Relaxed structures from a DFT study of interstitial O at the Σ9 (114)[1-10] symmetric tilt grain boundary in bcc Mo; one O atom per 0.21 nm² of boundary, pulled along its normal at 0 K with the lateral lattice held, 36-site bicrystal 4.5 Å across at its narrowest with boundaries 14 Å apart

They can include metastable forms, forms that only their symmetry keeps from distorting, and reference structures, such as a clean host or a free molecule. Many lattices were held, and may come from another functional. Learned potentials proposed many of the starting structures, and made any amorphous part.

A periodic cell (36 Mo and 2 O atoms), relaxed in r2SCAN with the lattice held, which leaves a compressive stress of 6.9 GPa along z:
38
Lattice="4.4621 0 0 -2.2311 4.7328 0 0 0 27.332" pbc="T T T"
Mo 1.078 3.575 0.118
O 1.97 1.988 1.182
Mo -1.096 3.482 1.528
Mo 3.324 0.716 2.141
Mo 1.06 2.769 2.916
Mo 1.084 0.145 3.665
Mo 3.337 2.23 4.373
Mo 1.093 4.352 5.11
Mo 1.1 1.729 5.856
Mo -1.129 3.835 6.564
Mo 3.335 1.194 7.312
Mo 1.104 3.298 8.031
Mo 1.101 0.661 8.792
Mo -1.128 2.78 9.488
Mo 3.34 0.142 10.245
Mo 1.102 2.263 10.976
Mo -1.117 4.309 11.724
Mo 3.319 1.689 12.356
Mo 1.116 3.836 13.226
Mo 1.145 1.16 13.784
O 0.253 2.746 14.848
Mo 3.319 1.251 15.194
Mo -1.101 4.018 15.807
Mo 1.162 1.965 16.582
Mo 1.139 4.589 17.331
Mo -1.114 2.504 18.039
Mo 1.129 0.382 18.776
Mo 1.123 3.005 19.522
Mo 3.351 0.899 20.23
Mo -1.113 3.54 20.977
Mo 1.118 1.436 21.697
Mo 1.122 4.073 22.458
Mo 3.351 1.954 23.154
Mo -1.117 4.593 23.91
Mo 1.121 2.471 24.642
Mo 3.34 0.425 25.39
Mo -1.096 3.045 26.022
Mo 1.107 0.899 26.891

A periodic cell (36 Mo and 2 O atoms), relaxed in r2SCAN with the lattice held, which leaves a tensile stress of 4.9 GPa along z:
38
Lattice="4.4621 0 0 -2.2311 4.7328 0 0 0 28.152" pbc="T T T"
Mo 1.08 3.535 0.114
O 1.945 1.947 1.237
Mo -1.109 3.435 1.583
Mo 3.292 0.674 2.258
Mo 1.045 2.726 3.004
Mo 1.064 0.094 3.79
Mo 3.316 2.192 4.517
Mo 1.073 4.312 5.275
Mo 1.08 1.695 6.033
Mo -1.149 3.806 6.764
Mo 3.316 1.17 7.532
Mo 1.085 3.28 8.27
Mo 1.082 0.647 9.046
Mo -1.148 2.77 9.766
Mo 3.321 0.137 10.539
Mo 1.083 2.258 11.286
Mo -1.137 4.317 12.059
Mo 3.306 1.692 12.715
Mo 1.091 3.837 13.58
Mo 1.145 1.193 14.19
O 0.28 2.782 15.313
Mo 3.334 1.293 15.659
Mo -1.068 4.054 16.334
Mo 1.18 2.002 17.08
Mo 1.16 4.634 17.866
Mo -1.092 2.536 18.593
Mo 1.151 0.416 19.351
Mo 1.144 3.033 20.109
Mo 3.373 0.922 20.84
Mo -1.092 3.558 21.608
Mo 1.139 1.448 22.346
Mo 1.143 4.081 23.123
Mo 3.372 1.958 23.842
Mo -1.097 4.592 24.615
Mo 1.141 2.471 25.362
Mo 3.361 0.411 26.136
Mo -1.081 3.036 26.791
Mo 1.133 0.891 27.657

A periodic cell (36 Mo and 2 O atoms), relaxed in r2SCAN with the lattice held, which leaves a tensile stress of 14.6 GPa along z:
38
Lattice="4.4621 0 0 -2.2311 4.7328 0 0 0 28.9719" pbc="T T T"
Mo 1.084 3.493 0.106
O 1.924 1.912 1.291
Mo -1.12 3.391 1.641
Mo 3.261 0.64 2.381
Mo 1.031 2.695 3.088
Mo 1.047 0.054 3.917
Mo 3.296 2.165 4.661
Mo 1.055 4.284 5.441
Mo 1.063 1.674 6.208
Mo -1.167 3.788 6.963
Mo 3.297 1.158 7.75
Mo 1.067 3.273 8.507
Mo 1.064 0.644 9.298
Mo -1.165 2.771 10.041
Mo 3.303 0.145 10.828
Mo 1.066 2.267 11.593
Mo -1.156 4.336 12.39
Mo 3.293 1.712 13.071
Mo 1.065 3.85 13.922
Mo 1.146 1.246 14.592
O 0.306 2.828 15.777
Mo 3.35 1.349 16.128
Mo -1.031 4.1 16.867
Mo 1.199 2.045 17.575
Mo 1.183 4.686 18.402
Mo -1.067 2.575 19.147
Mo 1.174 0.456 19.927
Mo 1.166 3.066 20.694
Mo 3.396 0.951 21.448
Mo -1.069 3.581 22.235
Mo 1.162 1.466 22.993
Mo 1.165 4.095 23.783
Mo 3.394 1.968 24.527
Mo -1.074 4.595 25.314
Mo 1.162 2.472 26.079
Mo 3.385 0.403 26.875
Mo -1.064 3.027 27.557
Mo 1.164 0.887 28.408

A periodic cell (36 Mo and 2 O atoms), relaxed in r2SCAN with the lattice held, which leaves a tensile stress of 21.8 GPa along z:
38
Lattice="4.4621 0 0 -2.2311 4.7328 0 0 0 29.7919" pbc="T T T"
Mo 1.093 3.414 0.083
O 1.916 1.878 1.357
Mo -1.129 3.349 1.71
Mo 3.221 0.611 2.527
Mo 1.016 2.679 3.169
Mo 1.028 0.024 4.051
Mo 3.275 2.15 4.813
Mo 1.034 4.268 5.616
Mo 1.043 1.667 6.386
Mo -1.188 3.784 7.165
Mo 3.277 1.161 7.966
Mo 1.046 3.279 8.744
Mo 1.043 0.656 9.545
Mo -1.185 2.786 10.31
Mo 3.281 0.169 11.108
Mo 1.046 2.295 11.893
Mo -1.179 4.369 12.71
Mo 3.278 1.749 13.422
Mo 1.04 3.886 14.234
Mo 1.138 1.328 14.979
O 0.316 2.863 16.254
Mo 3.361 1.393 16.607
Mo -0.989 4.131 17.425
Mo 1.216 2.062 18.065
Mo 1.205 4.717 18.948
Mo -1.043 2.592 19.709
Mo 1.198 0.473 20.512
Mo 1.189 3.075 21.283
Mo 3.42 0.958 22.061
Mo -1.045 3.58 22.861
Mo 1.186 1.462 23.64
Mo 1.189 4.085 24.441
Mo 3.417 1.955 25.205
Mo -1.049 4.572 26.003
Mo 1.186 2.447 26.789
Mo 3.411 0.372 27.606
Mo -1.046 2.992 28.318
Mo 1.192 0.856 29.129

A periodic cell (36 Mo and 2 O atoms), relaxed in r2SCAN with the lattice held, which leaves a tensile stress of 20.6 GPa along z:
38
Lattice="4.4621 0 0 -2.2311 4.7328 0 0 0 30.6119" pbc="T T T"
Mo -0.911 3.855 1.525
O 2.189 2.416 1.672
Mo 3.241 1.124 2.915
Mo 1.108 3.28 3.27
Mo 1.096 0.512 4.311
Mo -1.109 2.652 5.052
Mo 3.347 0.012 5.873
Mo 1.12 2.16 6.622
Mo -1.108 4.274 7.412
Mo 3.355 1.657 8.202
Mo 1.124 3.77 8.99
Mo 1.125 1.149 9.771
Mo -1.106 3.267 10.538
Mo 3.357 0.644 11.327
Mo 1.129 2.76 12.109
Mo 1.136 0.118 12.926
Mo 3.352 2.237 13.63
Mo 1.138 4.388 14.429
Mo 1.146 1.774 15.27
Mo 3.149 0.883 16.83
O 0.049 2.322 16.978
Mo -1.002 3.614 18.223
Mo 1.131 1.458 18.575
Mo 1.144 4.226 19.619
Mo 3.349 2.086 20.36
Mo -1.107 4.727 21.18
Mo 1.12 2.578 21.93
Mo 3.348 0.465 22.719
Mo -1.115 3.082 23.509
Mo 1.116 0.968 24.297
Mo 1.115 3.589 25.078
Mo 3.346 1.472 25.845
Mo -1.118 4.095 26.634
Mo 1.11 1.978 27.416
Mo 1.104 4.621 28.233
Mo -1.113 2.502 28.937
Mo 1.101 0.35 29.736
Mo 1.093 2.965 30.577

A periodic cell (36 Mo and 2 O atoms), relaxed in r2SCAN with the lattice held, which leaves a tensile stress of 19.2 GPa along z:
38
Lattice="4.4621 0 0 -2.2311 4.7328 0 0 0 30.2019" pbc="T T T"
O 2.155 2.323 1.615
Mo -0.96 3.784 1.557
Mo 3.298 1.042 2.787
Mo 1.133 3.19 3.246
Mo 1.133 0.461 4.204
Mo -1.071 2.6 4.941
Mo 1.152 4.696 5.761
Mo 1.158 2.108 6.506
Mo -1.071 4.219 7.291
Mo 3.393 1.599 8.075
Mo 1.162 3.713 8.861
Mo 1.163 1.089 9.645
Mo -1.068 3.209 10.403
Mo 3.395 0.583 11.193
Mo 1.167 2.7 11.968
Mo 1.172 0.049 12.785
Mo 3.385 2.169 13.48
Mo 1.191 4.335 14.284
Mo 1.184 1.709 15.094
Mo 3.199 0.964 16.658
O 0.085 2.425 16.716
Mo -1.058 3.706 17.889
Mo 1.107 1.557 18.347
Mo 1.107 4.287 19.306
Mo 3.311 2.148 20.043
Mo 1.088 0.052 20.863
Mo 1.082 2.641 21.608
Mo 3.311 0.53 22.393
Mo -1.153 3.149 23.177
Mo 1.078 1.036 23.963
Mo 1.077 3.659 24.747
Mo 3.307 1.539 25.504
Mo -1.155 4.166 26.295
Mo 1.073 2.049 27.07
Mo 1.068 4.699 27.886
Mo -1.145 2.58 28.581
Mo 1.048 0.414 29.386
Mo 1.056 3.04 30.195

A periodic cell (36 Mo and 2 O atoms), relaxed in r2SCAN with the lattice held, which leaves a tensile stress of 18.7 GPa along z:
38
Lattice="4.4621 0 0 -2.2311 4.7328 0 0 0 29.9969" pbc="T T T"
Mo 1.037 3.077 0.006
O 2.136 2.269 1.581
Mo -0.991 3.744 1.577
Mo 3.329 0.989 2.71
Mo 1.138 3.131 3.229
Mo 1.144 0.424 4.148
Mo -1.062 2.562 4.886
Mo 1.162 4.66 5.702
Mo 1.169 2.068 6.449
Mo -1.06 4.178 7.23
Mo 3.404 1.557 8.012
Mo 1.174 3.671 8.795
Mo 1.174 1.047 9.583
Mo -1.056 3.169 10.336
Mo 3.407 0.54 11.127
Mo 1.179 2.658 11.899
Mo 1.183 0.003 12.716
Mo 3.395 2.121 13.407
Mo 1.212 4.294 14.214
Mo 1.195 1.666 15.006
Mo 3.225 1.001 16.577
O 0.096 2.477 16.579
Mo -1.1 3.758 17.704
Mo 1.093 1.616 18.228
Mo 1.087 4.32 19.144
Mo 3.293 2.183 19.883
Mo 1.069 0.084 20.698
Mo 1.062 2.677 21.445
Mo 3.291 0.566 22.226
Mo -1.173 3.187 23.009
Mo 1.057 1.073 23.792
Mo 1.057 3.696 24.58
Mo 3.287 1.575 25.333
Mo -1.175 4.203 26.124
Mo 1.053 2.085 26.896
Mo 3.28 0.007 27.713
Mo -1.164 2.622 28.404
Mo 1.021 0.449 29.211

A periodic cell (36 Mo and 2 O atoms), relaxed in PBEsol with the lattice held, which leaves a compressive stress of 6.9 GPa along z:
38
Lattice="4.4291 0 0 -2.2146 4.6978 0 0 0 27.1301" pbc="T T T"
Mo 1.08 3.545 0.106
O 1.959 1.961 1.164
Mo -1.078 3.452 1.51
Mo 3.318 0.707 2.108
Mo 1.068 2.739 2.885
Mo 1.092 0.14 3.637
Mo 3.326 2.212 4.332
Mo 1.099 4.318 5.063
Mo 1.106 1.715 5.802
Mo -1.107 3.805 6.51
Mo 3.323 1.184 7.25
Mo 1.108 3.273 7.965
Mo 1.105 0.657 8.717
Mo -1.108 2.759 9.413
Mo 3.327 0.14 10.163
Mo 1.105 2.244 10.888
Mo -1.096 4.278 11.622
Mo 3.306 1.685 12.262
Mo 1.118 3.81 13.132
Mo 1.135 1.147 13.671
O 0.255 2.731 14.729
Mo 3.293 1.24 15.075
Mo -1.104 3.985 15.673
Mo 1.146 1.953 16.45
Mo 1.123 4.552 17.202
Mo -1.111 2.48 17.897
Mo 1.115 0.374 18.628
Mo 1.109 2.978 19.367
Mo 3.322 0.888 20.075
Mo -1.109 3.509 20.815
Mo 1.107 1.42 21.529
Mo 1.109 4.036 22.282
Mo 3.323 1.933 22.978
Mo -1.112 4.553 23.728
Mo 1.11 2.449 24.452
Mo 3.311 0.415 25.186
Mo -1.091 3.007 25.827
Mo 1.097 0.883 26.697

A periodic cell (36 Mo and 2 O atoms), relaxed in PBEsol with the lattice held, which leaves a tensile stress of 5.2 GPa along z:
38
Lattice="4.4291 0 0 -2.2146 4.6978 0 0 0 27.944" pbc="T T T"
Mo 1.074 3.519 0.103
O 1.924 1.93 1.217
Mo -1.1 3.415 1.562
Mo 3.277 0.675 2.22
Mo 1.046 2.705 2.971
Mo 1.064 0.096 3.76
Mo 3.298 2.183 4.475
Mo 1.072 4.286 5.227
Mo 1.079 1.688 5.977
Mo -1.134 3.782 6.708
Mo 3.297 1.166 7.469
Mo 1.082 3.26 8.201
Mo 1.079 0.647 8.97
Mo -1.134 2.753 9.69
Mo 3.301 0.139 10.456
Mo 1.08 2.242 11.198
Mo -1.123 4.288 11.954
Mo 3.285 1.69 12.619
Mo 1.085 3.814 13.491
Mo 1.125 1.178 14.075
O 0.276 2.767 15.189
Mo 3.299 1.281 15.534
Mo -1.077 4.021 16.192
Mo 1.154 1.992 16.943
Mo 1.136 4.6 17.732
Mo -1.099 2.514 18.447
Mo 1.127 0.41 19.199
Mo 1.121 3.008 19.949
Mo 3.333 0.914 20.679
Mo -1.097 3.53 21.441
Mo 1.117 1.436 22.173
Mo 1.12 4.049 22.941
Mo 3.334 1.943 23.662
Mo -1.102 4.558 24.428
Mo 1.12 2.455 25.17
Mo 3.323 0.408 25.926
Mo -1.086 3.006 26.591
Mo 1.115 0.883 27.463

A periodic cell (36 Mo and 2 O atoms), relaxed in PBEsol with the lattice held, which leaves a tensile stress of 15.1 GPa along z:
38
Lattice="4.4291 0 0 -2.2146 4.6978 0 0 0 28.7579" pbc="T T T"
Mo 1.077 3.475 0.1
O 1.9 1.887 1.271
Mo -1.114 3.367 1.622
Mo 3.242 0.635 2.341
Mo 1.03 2.664 3.058
Mo 1.043 0.048 3.888
Mo 3.277 2.147 4.621
Mo 1.052 4.25 5.394
Mo 1.059 1.658 6.155
Mo -1.154 3.756 6.909
Mo 3.277 1.146 7.689
Mo 1.063 3.244 8.44
Mo 1.06 0.634 9.223
Mo -1.154 2.744 9.966
Mo 3.282 0.136 10.749
Mo 1.061 2.239 11.508
Mo -1.144 4.296 12.287
Mo 3.271 1.697 12.977
Mo 1.059 3.817 13.842
Mo 1.124 1.213 14.479
O 0.3 2.8 15.65
Mo 3.315 1.321 16.001
Mo -1.041 4.052 16.72
Mo 1.171 2.024 17.437
Mo 1.158 4.639 18.267
Mo -1.076 2.54 19
Mo 1.149 0.437 19.773
Mo 1.141 3.029 20.534
Mo 3.355 0.931 21.288
Mo -1.076 3.542 22.069
Mo 1.138 1.444 22.819
Mo 1.141 4.053 23.603
Mo 3.354 1.943 24.345
Mo -1.081 4.551 25.128
Mo 1.139 2.448 25.887
Mo 3.344 0.391 26.666
Mo -1.07 2.991 27.356
Mo 1.143 0.87 28.221

A periodic cell (36 Mo and 2 O atoms), relaxed in PBEsol with the lattice held, which leaves a tensile stress of 22.8 GPa along z:
38
Lattice="4.4291 0 0 -2.2146 4.6978 0 0 0 29.5718" pbc="T T T"
Mo 1.079 3.409 0.084
O 1.882 1.847 1.323
Mo -1.13 3.319 1.686
Mo 3.198 0.598 2.471
Mo 1.011 2.632 3.137
Mo 1.02 0.007 4.017
Mo 3.252 2.119 4.768
Mo 1.029 4.222 5.562
Mo 1.037 1.637 6.331
Mo -1.178 3.738 7.107
Mo 3.255 1.133 7.903
Mo 1.04 3.235 8.673
Mo 1.037 0.63 9.469
Mo -1.176 2.743 10.234
Mo 3.258 0.144 11.03
Mo 1.039 2.249 11.809
Mo -1.168 4.313 12.609
Mo 3.254 1.715 13.327
Mo 1.03 3.836 14.164
Mo 1.118 1.272 14.87
O 0.314 2.832 16.111
Mo 3.327 1.36 16.473
Mo -1.001 4.081 17.259
Mo 1.186 2.047 17.924
Mo 1.178 4.672 18.804
Mo -1.054 2.56 19.556
Mo 1.169 0.457 20.349
Mo 1.16 3.042 21.118
Mo 3.375 0.942 21.894
Mo -1.058 3.546 22.69
Mo 1.157 1.444 23.46
Mo 1.16 4.049 24.256
Mo 3.373 1.936 25.02
Mo -1.061 4.535 25.817
Mo 1.158 2.43 26.596
Mo 3.365 0.366 27.395
Mo -1.057 2.964 28.113
Mo 1.169 0.844 28.952

A periodic cell (36 Mo and 2 O atoms), relaxed in PBEsol with the lattice held, which leaves a tensile stress of 22.4 GPa along z:
38
Lattice="4.4291 0 0 -2.2146 4.6978 0 0 0 30.3857" pbc="T T T"
Mo -0.953 3.787 1.547
O 2.133 2.33 1.637
Mo 3.248 1.069 2.833
Mo 1.115 3.181 3.269
Mo 1.109 0.467 4.25
Mo -1.08 2.591 4.996
Mo 1.13 4.673 5.803
Mo 1.135 2.104 6.555
Mo -1.077 4.202 7.343
Mo 3.353 1.604 8.126
Mo 1.139 3.702 8.912
Mo 1.14 1.102 9.692
Mo -1.074 3.205 10.459
Mo 3.355 0.601 11.247
Mo 1.143 2.702 12.029
Mo 1.149 0.077 12.831
Mo 3.35 2.178 13.544
Mo 1.161 4.316 14.34
Mo 1.15 1.718 15.171
Mo 3.155 0.893 16.738
O 0.069 2.35 16.83
Mo -1.044 3.611 18.028
Mo 1.088 1.499 18.461
Mo 1.095 4.214 19.445
Mo 3.283 2.091 20.191
Mo 1.073 0.009 20.997
Mo 1.068 2.578 21.75
Mo 3.28 0.48 22.538
Mo -1.151 3.079 23.321
Mo 1.064 0.98 24.107
Mo 1.063 3.581 24.887
Mo 3.276 1.478 25.654
Mo -1.153 4.082 26.442
Mo 1.059 1.981 27.224
Mo 1.052 4.606 28.026
Mo -1.148 2.505 28.74
Mo 1.041 0.367 29.535
Mo 1.051 2.965 30.365

A periodic cell (36 Mo and 2 O atoms), relaxed in PBEsol with the lattice held, which leaves a tensile stress of 21.2 GPa along z:
38
Lattice="4.4291 0 0 -2.2146 4.6978 0 0 0 29.9787" pbc="T T T"
Mo 1.018 3.033 0.017
O 2.104 2.233 1.584
Mo -1.007 3.719 1.595
Mo 3.311 0.973 2.695
Mo 1.13 3.076 3.244
Mo 1.136 0.403 4.154
Mo -1.056 2.528 4.897
Mo 1.153 4.613 5.699
Mo 1.16 2.037 6.45
Mo -1.052 4.132 7.233
Mo 3.38 1.531 8.011
Mo 1.165 3.629 8.793
Mo 1.166 1.027 9.578
Mo -1.048 3.132 10.337
Mo 3.381 0.526 11.126
Mo 1.169 2.627 11.901
Mo -1.04 4.692 12.702
Mo 3.374 2.094 13.41
Mo 1.205 4.244 14.207
Mo 1.174 1.643 15.01
Mo 3.202 0.963 16.587
O 0.087 2.452 16.571
Mo -1.128 3.714 17.673
Mo 1.059 1.61 18.231
Mo 1.053 4.278 19.138
Mo 3.245 2.153 19.88
Mo 1.036 0.067 20.682
Mo 1.029 2.644 21.433
Mo 3.242 0.548 22.216
Mo -1.19 3.149 22.994
Mo 1.025 1.05 23.776
Mo 1.025 3.652 24.561
Mo 3.238 1.546 25.321
Mo -1.19 4.152 26.109
Mo 1.023 2.051 26.885
Mo 1.017 4.683 27.686
Mo -1.182 2.583 28.394
Mo 0.988 0.433 29.19

A periodic cell (36 Mo and 2 O atoms), relaxed in PBEsol with the lattice held, which leaves a tensile stress of 24.2 GPa along z:
38
Lattice="4.4291 0 0 -2.2146 4.6978 0 0 0 29.7752" pbc="T T T"
Mo 1.079 3.376 0.085
O 1.881 1.84 1.354
Mo -1.135 3.311 1.716
Mo 3.182 0.593 2.521
Mo 1.005 2.63 3.167
Mo 1.011 0.001 4.063
Mo 3.242 2.117 4.819
Mo 1.02 4.22 5.616
Mo 1.028 1.637 6.387
Mo -1.187 3.738 7.169
Mo 3.245 1.135 7.967
Mo 1.03 3.238 8.742
Mo 1.027 0.635 9.541
Mo -1.186 2.748 10.31
Mo 3.248 0.152 11.109
Mo 1.029 2.257 11.892
Mo -1.179 4.323 12.697
Mo 3.247 1.725 13.423
Mo 1.024 3.848 14.244
Mo 1.113 1.294 14.974
O 0.312 2.832 16.242
Mo 3.328 1.361 16.602
Mo -0.989 4.079 17.409
Mo 1.189 2.04 18.054
Mo 1.183 4.67 18.95
Mo -1.049 2.554 19.706
Mo 1.174 0.451 20.503
Mo 1.166 3.033 21.274
Mo 3.38 0.932 22.056
Mo -1.052 3.535 22.855
Mo 1.163 1.432 23.629
Mo 1.166 4.036 24.428
Mo 3.378 1.922 25.196
Mo -1.055 4.518 25.996
Mo 1.162 2.413 26.78
Mo 3.371 0.347 27.584
Mo -1.055 2.945 28.31
Mo 1.168 0.822 29.132

A periodic cell (36 Mo and 2 O atoms), relaxed in RPBE with the lattice held, which leaves a compressive stress of 6.7 GPa along z:
38
Lattice="4.4933 0 0 -2.2466 4.7659 0 0 0 27.5231" pbc="T T T"
Mo 1.089 3.595 0.111
O 1.986 1.993 1.187
Mo -1.1 3.502 1.537
Mo 3.356 0.713 2.155
Mo 1.072 2.782 2.934
Mo 1.097 0.139 3.691
Mo 3.367 2.24 4.401
Mo 1.107 4.376 5.143
Mo 1.113 1.736 5.894
Mo -1.131 3.857 6.607
Mo 3.363 1.198 7.359
Mo 1.116 3.316 8.083
Mo 1.113 0.661 8.847
Mo -1.132 2.795 9.549
Mo 3.367 0.139 10.311
Mo 1.113 2.274 11.047
Mo -1.121 4.335 11.796
Mo 3.345 1.698 12.437
Mo 1.129 3.859 13.31
Mo 1.154 1.158 13.873
O 0.257 2.761 14.948
Mo 3.342 1.252 15.298
Mo -1.113 4.041 15.917
Mo 1.171 1.972 16.696
Mo 1.146 4.615 17.453
Mo -1.124 2.513 18.163
Mo 1.136 0.377 18.904
Mo 1.13 3.018 19.655
Mo 3.374 0.897 20.368
Mo -1.121 3.556 21.12
Mo 1.126 1.438 21.844
Mo 1.129 4.092 22.608
Mo 3.375 1.958 23.31
Mo -1.125 4.615 24.072
Mo 1.13 2.48 24.808
Mo 3.363 0.419 25.557
Mo -1.102 3.056 26.198
Mo 1.114 0.895 27.072

A periodic cell (36 Mo and 2 O atoms), relaxed in RPBE with the lattice held, which leaves a tensile stress of 4.1 GPa along z:
38
Lattice="4.4933 0 0 -2.2466 4.7659 0 0 0 28.3488" pbc="T T T"
Mo 1.086 3.564 0.107
O 1.957 1.96 1.241
Mo -1.116 3.463 1.591
Mo 3.321 0.68 2.273
Mo 1.055 2.747 3.023
Mo 1.075 0.095 3.817
Mo 3.344 2.209 4.546
Mo 1.085 4.343 5.309
Mo 1.092 1.708 6.071
Mo -1.152 3.833 6.808
Mo 3.343 1.178 7.581
Mo 1.097 3.302 8.323
Mo 1.093 0.65 9.103
Mo -1.152 2.788 9.829
Mo 3.348 0.136 10.608
Mo 1.095 2.27 11.36
Mo -1.141 4.344 12.133
Mo 3.331 1.702 12.797
Mo 1.103 3.86 13.668
Mo 1.152 1.19 14.282
O 0.28 2.794 15.415
Mo 3.353 1.292 15.766
Mo -1.084 4.074 16.448
Mo 1.182 2.007 17.197
Mo 1.162 4.659 17.992
Mo -1.107 2.544 18.721
Mo 1.152 0.41 19.484
Mo 1.145 3.046 20.246
Mo 3.39 0.921 20.983
Mo -1.106 3.575 21.755
Mo 1.141 1.452 22.497
Mo 1.144 4.103 23.277
Mo 3.39 1.965 24.003
Mo -1.111 4.617 24.782
Mo 1.143 2.483 25.534
Mo 3.379 0.409 26.307
Mo -1.094 3.052 26.972
Mo 1.134 0.893 27.842

A periodic cell (36 Mo and 2 O atoms), relaxed in RPBE with the lattice held, which leaves a tensile stress of 12.9 GPa along z:
38
Lattice="4.4933 0 0 -2.2466 4.7659 0 0 0 29.1745" pbc="T T T"
Mo 1.091 3.517 0.096
O 1.941 1.923 1.294
Mo -1.124 3.417 1.65
Mo 3.291 0.644 2.399
Mo 1.044 2.713 3.108
Mo 1.06 0.051 3.945
Mo 3.327 2.179 4.692
Mo 1.07 4.311 5.477
Mo 1.078 1.683 6.249
Mo -1.168 3.811 7.009
Mo 3.328 1.162 7.8
Mo 1.082 3.29 8.561
Mo 1.079 0.642 9.356
Mo -1.166 2.784 10.105
Mo 3.333 0.139 10.899
Mo 1.081 2.273 11.669
Mo -1.157 4.356 12.465
Mo 3.322 1.713 13.155
Mo 1.083 3.866 14.01
Mo 1.155 1.232 14.684
O 0.304 2.826 15.881
Mo 3.371 1.331 16.237
Mo -1.046 4.105 16.985
Mo 1.201 2.036 17.695
Mo 1.185 4.698 18.532
Mo -1.082 2.571 19.278
Mo 1.175 0.438 20.064
Mo 1.168 3.067 20.835
Mo 3.413 0.939 21.596
Mo -1.083 3.588 22.386
Mo 1.163 1.46 23.148
Mo 1.167 4.108 23.943
Mo 3.412 1.967 24.692
Mo -1.088 4.612 25.485
Mo 1.164 2.477 26.255
Mo 3.403 0.395 27.051
Mo -1.076 3.038 27.742
Mo 1.163 0.884 28.596

A periodic cell (36 Mo and 2 O atoms), relaxed in RPBE with the lattice held, which leaves a tensile stress of 16.3 GPa along z:
38
Lattice="4.4933 0 0 -2.2466 4.7659 0 0 0 30.0002" pbc="T T T"
Mo 1.033 3.168 0.03
O 2.126 2.21 1.549
Mo -1.036 3.716 1.635
Mo 3.376 0.921 2.647
Mo 1.143 3.061 3.241
Mo 1.153 0.357 4.134
Mo -1.069 2.508 4.88
Mo 1.17 4.623 5.688
Mo 1.178 2.006 6.446
Mo -1.067 4.131 7.23
Mo 3.429 1.488 8.014
Mo 1.183 3.617 8.798
Mo 1.183 0.973 9.594
Mo -1.062 3.11 10.351
Mo 3.431 0.464 11.147
Mo 1.186 2.597 11.924
Mo -1.056 4.683 12.741
Mo 3.42 2.045 13.44
Mo 1.233 4.236 14.244
Mo 1.208 1.586 15.031
O 0.116 2.546 16.549
Mo 3.278 1.04 16.637
Mo -1.135 3.835 17.646
Mo 1.098 1.695 18.241
Mo 1.088 4.398 19.133
Mo 3.311 2.248 19.88
Mo 1.071 0.132 20.688
Mo 1.064 2.749 21.446
Mo 3.308 0.625 22.23
Mo -1.188 3.267 23.014
Mo 1.058 1.138 23.798
Mo 1.059 3.782 24.594
Mo 3.304 1.645 25.351
Mo -1.189 4.29 26.146
Mo 1.055 2.157 26.924
Mo 3.298 0.071 27.74
Mo -1.178 2.709 28.439
Mo 1.008 0.518 29.243

A periodic cell (36 Mo and 2 O atoms), relaxed in RPBE with the lattice held, which leaves a tensile stress of 18.6 GPa along z:
38
Lattice="4.4933 0 0 -2.2466 4.7659 0 0 0 30.8259" pbc="T T T"
Mo -0.941 3.881 1.532
O 2.188 2.419 1.669
Mo 3.261 1.127 2.931
Mo 1.113 3.294 3.302
Mo 1.103 0.503 4.341
Mo -1.116 2.656 5.09
Mo 1.124 4.761 5.912
Mo 1.129 2.158 6.669
Mo -1.115 4.285 7.464
Mo 3.379 1.649 8.257
Mo 1.132 3.776 9.051
Mo 1.133 1.136 9.836
Mo -1.114 3.268 10.609
Mo 3.381 0.626 11.405
Mo 1.137 2.755 12.193
Mo 1.144 0.092 13.013
Mo 3.374 2.223 13.724
Mo 1.153 4.391 14.528
Mo 1.16 1.742 15.371
Mo 3.179 0.881 16.946
O 0.05 2.343 17.082
Mo -1.023 3.635 18.344
Mo 1.125 1.467 18.714
Mo 1.135 4.259 19.754
Mo 3.354 2.106 20.503
Mo 1.114 0.001 21.324
Mo 1.11 2.604 22.082
Mo 3.353 0.476 22.877
Mo -1.14 3.113 23.67
Mo 1.106 0.986 24.464
Mo 1.106 3.626 25.249
Mo 3.352 1.493 26.022
Mo -1.143 4.136 26.818
Mo 1.1 2.006 27.606
Mo 1.093 4.668 28.426
Mo -1.136 2.538 29.136
Mo 1.084 0.37 29.941
Mo 1.077 3.02 30.784

A periodic cell (36 Mo and 2 O atoms), relaxed in RPBE with the lattice held, which leaves a tensile stress of 19.9 GPa along z:
38
Lattice="4.4933 0 0 -2.2466 4.7659 0 0 0 31.2387" pbc="T T T"
Mo -0.896 3.953 1.529
O 2.222 2.511 1.719
Mo 3.203 1.204 3.047
Mo 1.073 3.374 3.303
Mo 1.056 0.545 4.449
Mo -1.168 2.694 5.209
Mo 3.322 0.028 6.021
Mo 1.078 2.192 6.793
Mo -1.166 4.322 7.589
Mo 3.327 1.687 8.388
Mo 1.081 3.816 9.182
Mo 1.082 1.178 9.967
Mo -1.164 3.308 10.749
Mo 3.331 0.671 11.545
Mo 1.087 2.801 12.338
Mo 1.095 0.144 13.16
Mo 3.329 2.276 13.88
Mo 1.09 4.426 14.684
Mo 1.108 1.798 15.537
Mo 3.14 0.812 17.14
O 0.023 2.253 17.338
Mo -0.959 3.559 18.666
Mo 1.169 1.389 18.926
Mo 1.189 4.217 20.068
Mo 3.413 2.068 20.827
Mo -1.076 4.734 21.64
Mo 1.168 2.571 22.411
Mo 3.412 0.44 23.208
Mo -1.081 3.074 24.007
Mo 1.165 0.946 24.8
Mo 1.164 3.584 25.586
Mo 3.411 1.453 26.369
Mo -1.084 4.09 27.163
Mo 1.16 1.959 27.956
Mo 1.153 4.617 28.778
Mo -1.082 2.485 29.5
Mo 1.159 0.337 30.303
Mo 1.144 2.958 31.152
